Relaxed structures from a DFT study of these cases:
- solid La(C8H17N2)3 (C8H17N2 has SMILES CC[N-]C(C)=NC(C)(C)C); molecular crystal, 4 formula units per primitive cell, hypothetical packing copied from the Gd analogue
- gaseous La(C8H17N2)3 (C8H17N2 has SMILES CC[N-]C(C)=NC(C)(C)C); 4 formula units per primitive cell, hypothetical packing copied from the Gd analogue

They can include metastable forms, forms that only their symmetry keeps from distorting, and reference structures, such as a clean host or a free molecule. Many lattices were held, and may come from another functional.

The crystal (La(C8H17N2)3), relaxed in rev-vdW-DF2 with the lattice free:
{"group": "P2_1/c", "cell": {"a": 9.504, "b": 19.539, "c": 16.776, "beta": 114.25}, "sites": [["C", "4e", 0.0085, 0.1051, 0.0276], ["C", "4e", 0.0369, 0.0652, 0.3947], ["C", "4e", 0.064, 0.0572, 0.3107], ["C", "4e", 0.07, 0.6008, 0.5712], ["C", "4e", 0.0715, 0.1277, 0.2716], ["C", "4e", 0.0757, 0.5186, 0.2564], ["C", "4e", 0.0916, 0.6427, 0.9466], ["C", "4e", 0.1242, 0.1867, 0.8049], ["C", "4e", 0.1247, 0.2335, 0.9428], ["C", "4e", 0.1248, 0.1666, 0.8938], ["C", "4e", 0.1862, 0.7026, 0.9375], ["C", "4e", 0.2729, 0.125, 0.9433], ["C", "4e", 0.2836, 0.5419, 0.5567], ["C", "4e", 0.305, 0.0607, 0.6241], ["C", "4e", 0.334, 0.7329, 0.8544], ["C", "4e", 0.3464, 0.6832, 0.2044], ["C", "4e", 0.3475, 0.0324, 0.3656], ["C", "4e", 0.3532, 0.6962, 0.3944], ["C", "4e", 0.382, 0.2189, 0.1924], ["C", "4e", 0.3871, 0.0014, 0.602], ["C", "4e", 0.4083, 0.0948, 0.4236], ["C", "4e", 0.4319, 0.5049, 0.615], ["C", "4e", 0.4536, 0.7438, 0.2496], ["C", "4e", 0.4635, 0.711, 0.6768], ["H", "4e", 0.0016, 0.1299, 0.6172], ["H", "4e", 0.0165, 0.2136, 0.7641], ["H", "4e", 0.0217, 0.0533, 0.0563], ["H", "4e", 0.0242, 0.2351, 0.4027], ["H", "4e", 0.0359, 0.6566, 0.2427], ["H", "4e", 0.0384, 0.6551, 0.992], ["H", "4e", 0.0397, 0.0147, 0.4244], ["H", "4e", 0.0612, 0.5103, 0.3177], ["H", "4e", 0.0647, 0.6344, 0.4477], ["H", "4e", 0.0771, 0.5884, 0.1205], ["H", "4e", 0.0864, 0.1211, 0.2103], ["H", "4e", 0.0879, 0.0318, 0.7303], ["H", "4e", 0.1096, 0.7482, 0.9152], ["H", "4e", 0.1194, 0.2244, 0.0062], ["H", "4e", 0.1225, 0.129, 0.0522], ["H", "4e", 0.1241, 0.0977, 0.4437], ["H", "4e", 0.1338, 0.1407, 0.7694], ["H", "4e", 0.1645, 0.5968, 0.971], ["H", "4e", 0.1673, 0.1591, 0.3161], ["H", "4e", 0.179, 0.0547, 0.5916], ["H", "4e", 0.1839, 0.5472, 0.2717], ["H", "4e", 0.2081, 0.5058, 0.5061], ["H", "4e", 0.222, 0.2204, 0.8132], ["H", "4e", 0.2277, 0.7022, 0.1677], ["H", "4e", 0.2303, 0.2366, 0.4553], ["H", "4e", 0.2415, 0.6691, 0.3694], ["H", "4e", 0.2685, 0.0766, 0.9085], ["H", "4e", 0.2754, 0.7161, 0.0032], ["H", "4e", 0.2897, 0.1124, 0.0105], ["H", "4e", 0.3055, 0.2369, 0.6644], ["H", "4e", 0.313, 0.5831, 0.5202], ["H", "4e", 0.3199, 0.1209, 0.4384], ["H", "4e", 0.3342, 0.1884, 0.2308], ["H", "4e", 0.3367, 0.11, 0.6039], ["H", "4e", 0.3378, 0.063, 0.6953], ["H", "4e", 0.3438, 0.6438, 0.2505], ["H", "4e", 0.3459, 0.5021, 0.0298], ["H", "4e", 0.3479, 0.6926, 0.6325], ["H", "4e", 0.3515, 0.5473, 0.1226], ["H", "4e", 0.3748, 0.1539, 0.9469], ["H", "4e", 0.3792, 0.1869, 0.1378], ["H", "4e", 0.3835, 0.6582, 0.1575], ["H", "4e", 0.3905, 0.7009, 0.4656], ["H", "4e", 0.4072, 0.0362, 0.1526], ["H", "4e", 0.4369, 0.6644, 0.3823], ["H", "4e", 0.4572, 0.1318, 0.3923], ["H", "4e", 0.4622, 0.1662, 0.7948], ["H", "4e", 0.4864, 0.0406, 0.8377], ["H", "4e", 0.4873, 0.2399, 0.8623], ["H", "4e", 0.4895, 0.0177, 0.076], ["H", "4e", 0.497, 0.58, 0.0139], ["La", "4e", 0.2497, 0.5975, 0.765], ["N", "4e", 0.0159, 0.6262, 0.6273], ["N", "4e", 0.1987, 0.0147, 0.3231], ["N", "4e", 0.2074, 0.5692, 0.6091], ["N", "4e", 0.2548, 0.6856, 0.8772], ["N", "4e", 0.3894, 0.7118, 0.7969], ["N", "4e", 0.4474, 0.5113, 0.855]]}

A free molecule (24 C, 51 H, 1 La and 6 N atoms), relaxed in rev-vdW-DF2:
82
pbc="F F F"
H 4.895 1.716 0.846
H 3.538 1.685 -0.309
H 3.846 0.274 0.737
H -2.394 -2.644 0.704
H -3.459 -3.597 -0.364
H -1.729 -3.385 -0.77
H -0.665 -3.347 4.059
H -1.269 -2.137 2.9
H 0.311 -1.897 3.681
H -1.591 -0.027 4.335
H -2.903 1.13 4.691
H -1.207 1.612 4.905
H -1.642 3.654 3.211
H -3.324 3.101 3.062
H -2.303 3.26 1.607
H -2.661 -0.426 2.093
H -2.937 0.934 0.972
H -3.92 0.783 2.46
H -2.542 3.348 -2.053
H -1.239 4.555 -2.088
H -1.476 3.539 -0.64
H -1.458 2.26 -4.273
H 0.246 1.759 -4.189
H -0.18 3.493 -4.21
H 0.94 2.926 -0.701
H 1.149 3.935 -2.161
H 1.657 2.225 -2.181
H 1.429 -0.221 -2.835
H 2.86 -0.695 -3.79
H 3.071 -0.046 -2.139
H 0.411 -2.478 -3.118
H 1.331 -3.971 -2.812
H 1.806 -2.904 -4.15
H 4.396 -2.064 -1.482
H 4.215 -2.668 -3.153
H 3.799 -3.713 -1.778
H 1.682 2.392 4.146
H 1.221 3.74 3.098
H 0.004 2.981 4.155
H -3.306 -0.016 -3.332
H -3.953 0.849 -1.932
H -3.004 1.728 -3.157
H 2.191 -4.621 -1.091
H 0.661 -4.907 -0.226
H 2.173 -4.774 0.68
H 2.971 3.071 1.701
H 3.323 1.696 2.764
H -3.218 -1.919 -2.176
H -3.86 -1.159 -0.708
H 1.18 -3.967 2.523
H -0.385 -4.166 1.714
N 1.584 1.464 1.565
N -1.82 -0.717 -1.124
N 0.74 -2.467 1.092
N -0.592 1.218 2.133
N -0.724 1.164 -1.731
N 1.769 -1.922 -0.846
C 3.858 1.376 0.699
C -2.617 -2.888 -0.347
C -0.365 -2.656 3.257
C -1.89 1.031 4.27
C -2.303 2.965 2.668
C -2.913 0.646 2.036
C -1.507 3.544 -1.742
C -0.482 2.503 -3.83
C 0.895 2.925 -1.803
C 2.431 -0.679 -2.775
C 1.421 -2.92 -3.118
C 3.767 -2.678 -2.146
C 0.866 2.783 3.516
C -3.085 0.787 -2.61
C 1.626 -4.376 -0.19
C 2.93 1.961 1.76
C -2.947 -1.627 -1.14
C 0.317 -3.401 2.114
C -1.872 1.489 2.797
C -0.507 2.504 -2.288
C 2.339 -2.1 -2.187
C 0.582 1.805 2.393
C -1.841 0.43 -1.822
C 1.393 -2.891 -0.004
La 0.266 -0.171 0.181

A free molecule (24 C, 51 H, 1 La and 6 N atoms), relaxed in rev-vdW-DF2:
82
pbc="F F F"
H -3.314 2.568 3.152
H -3.102 1.12 2.135
H -2.336 2.659 1.66
H 2.742 0.349 -2.376
H 2.998 -0.327 -4.007
H 1.44 0.446 -3.584
H 3.887 3.546 -0.61
H 3.294 1.871 -0.48
H 2.64 3.123 0.601
H 4.029 1.187 1.898
H 4.959 -0.135 2.656
H 3.784 0.793 3.614
H 2.539 -1.518 4.195
H 3.759 -2.361 3.217
H 2.026 -2.537 2.83
H 3.382 -0.416 0.071
H 2.549 -1.943 0.466
H 4.275 -1.727 0.887
H -0.227 -4.614 0.808
H -1.444 -4.499 2.097
H -0.102 -3.324 2.028
H -2.247 -4.425 -0.976
H -3.313 -3.007 -0.856
H -3.385 -4.292 0.382
H -1.752 -1.46 2.174
H -3.08 -2.654 2.224
H -3.099 -1.353 1.003
H -2.859 -0.403 -1.368
H -4.428 0.315 -1.827
H -3.599 0.87 -0.346
H -1.877 0.171 -3.588
H -2.033 1.799 -4.293
H -3.482 0.799 -4.059
H -3.702 3.238 -1.14
H -4.573 2.669 -2.592
H -3.143 3.71 -2.761
H 1.046 1.817 4.606
H 0.396 0.216 4.982
H 2.13 0.408 4.623
H 1.394 -4.007 -1.485
H -0.284 -4.536 -1.203
H 0.184 -3.813 -2.759
H -1.353 3.573 -3.583
H 0.373 3.19 -3.799
H -0.107 4.518 -2.736
H -1.644 1.005 4.17
H -0.906 2.561 3.746
H 1.279 -2.069 -3.606
H 2.554 -2.163 -2.378
H 1.668 4.321 -1.398
H 2.282 3.041 -2.459
N -0.408 0.96 2.44
N 0.717 -1.332 -1.696
N 0.717 2.443 -1.144
N 1.583 -0.003 1.961
N -0.863 -2.03 -0.24
N -1.428 1.811 -1.483
C -2.598 2.021 2.521
C 2.256 -0.19 -3.205
C 2.994 2.93 -0.424
C 3.974 0.36 2.622
C 2.795 -1.827 3.173
C 3.3 -1.219 0.822
C -0.809 -3.908 1.417
C -2.708 -3.718 -0.272
C -2.447 -2.051 1.554
C -3.443 0.534 -1.385
C -2.509 1.074 -3.619
C -3.576 2.886 -2.176
C 1.129 0.748 4.353
C 0.334 -3.766 -1.668
C -0.392 3.508 -3.072
C -1.347 1.64 3.308
C 1.708 -1.533 -2.733
C 1.894 3.235 -1.435
C 2.884 -0.642 2.189
C -1.671 -2.949 0.571
C -2.7 1.618 -2.188
C 0.791 0.548 2.889
C 0.033 -2.364 -1.177
C -0.399 2.566 -1.884
La -0.033 0.347 0.029
